Relaxed structures: Al0.8125Ga0.1875As0.25Sb0.75/InAs0.75Sb0.25 on GaSb(001)

Each layer is strained to the substrate's lattice, and an alloy is one quasirandom cell.

A superlattice of the two layers (Al20As24Ga4In24Sb24), relaxed in r2SCAN:
96
Lattice="8.6394 0 0 0 8.6394 0 0 0 36.7263" pbc="T T T"
Al 0.13 0.004 0.71
Al 0.1 4.311 0.702
Al 4.185 0.104 0.794
Al 4.219 4.207 0.783
Sb 6.5 0.017 2.143
As 2.131 0.015 2.188
As 2.134 4.302 2.156
Sb 6.501 4.291 2.199
Al 2.132 2.164 3.511
Al 2.147 6.474 3.502
Ga 6.511 2.124 3.711
Al 6.491 6.503 3.69
Sb 4.272 2.136 5.11
Sb 4.264 6.504 5.127
Sb 0.055 2.137 5.17
Sb 0.055 6.502 5.182
Al 4.306 4.312 6.62
Al 4.199 0.009 6.716
Al 0.013 4.298 6.682
Al 0.127 0.022 6.772
As 2.188 0.03 8.185
Sb 6.458 0.019 8.182
Sb 2.185 4.301 8.186
Sb 6.453 4.293 8.194
Al 2.174 6.593 9.563
Ga 2.244 2.076 9.655
Al 6.472 6.482 9.706
Ga 6.374 2.147 9.772
Sb 0.04 2.14 11.154
As 4.258 2.138 11.156
Sb 0.058 6.496 11.165
Sb 4.268 6.492 11.173
Al 4.217 0.105 12.608
Al 4.19 4.206 12.583
Al 0.112 0.007 12.713
Al 0.14 4.309 12.682
Sb 6.457 4.291 14.043
As 2.195 0.018 14.066
Sb 6.454 0.025 14.088
As 2.195 4.298 14.092
Al 2.178 2.14 15.425
Al 2.194 6.497 15.406
Ga 6.468 2.17 15.615
Al 6.453 6.467 15.587
Sb 0.049 2.139 17.001
Sb 0.053 6.503 16.999
Sb 4.276 2.14 17.061
Sb 4.269 6.501 17.065
In 0.106 4.307 18.709
In 0.012 0.017 18.801
In 4.21 4.319 18.775
In 4.313 0.004 18.861
As 2.137 0.02 20.357
As 6.507 0.027 20.368
As 2.131 4.296 20.363
Sb 6.504 4.308 20.352
In 2.083 6.48 21.83
In 2.149 2.154 21.918
In 6.487 2.085 22.039
In 6.588 6.573 21.959
As 0.047 2.147 23.516
As 4.271 2.143 23.504
As 0.065 6.493 23.513
Sb 4.286 6.49 23.509
In 0.086 4.319 25.037
In 0.101 0.001 25.055
In 4.212 0.089 25.138
In 4.227 4.225 25.118
As 2.135 0.014 26.716
Sb 6.496 0.014 26.713
As 2.137 4.306 26.712
Sb 6.496 4.305 26.717
In 2.159 6.492 28.238
In 2.147 2.148 28.257
In 6.475 6.481 28.433
In 6.489 2.158 28.457
As 0.057 2.139 29.865
As 4.263 2.14 29.869
As 0.052 6.502 29.864
As 4.262 6.501 29.869
In 0.094 4.309 31.333
In 0.016 0.014 31.422
In 4.304 0.001 31.444
In 4.219 4.321 31.358
As 2.146 0.016 32.963
As 6.496 0.025 32.97
As 2.142 4.299 32.955
Sb 6.491 4.308 32.969
In 2.081 6.475 34.431
In 2.143 2.158 34.507
In 6.49 2.079 34.644
In 6.587 6.575 34.569
As 0.054 2.146 36.135
As 4.26 2.145 36.122
As 0.069 6.49 36.139
Sb 4.281 6.486 36.125
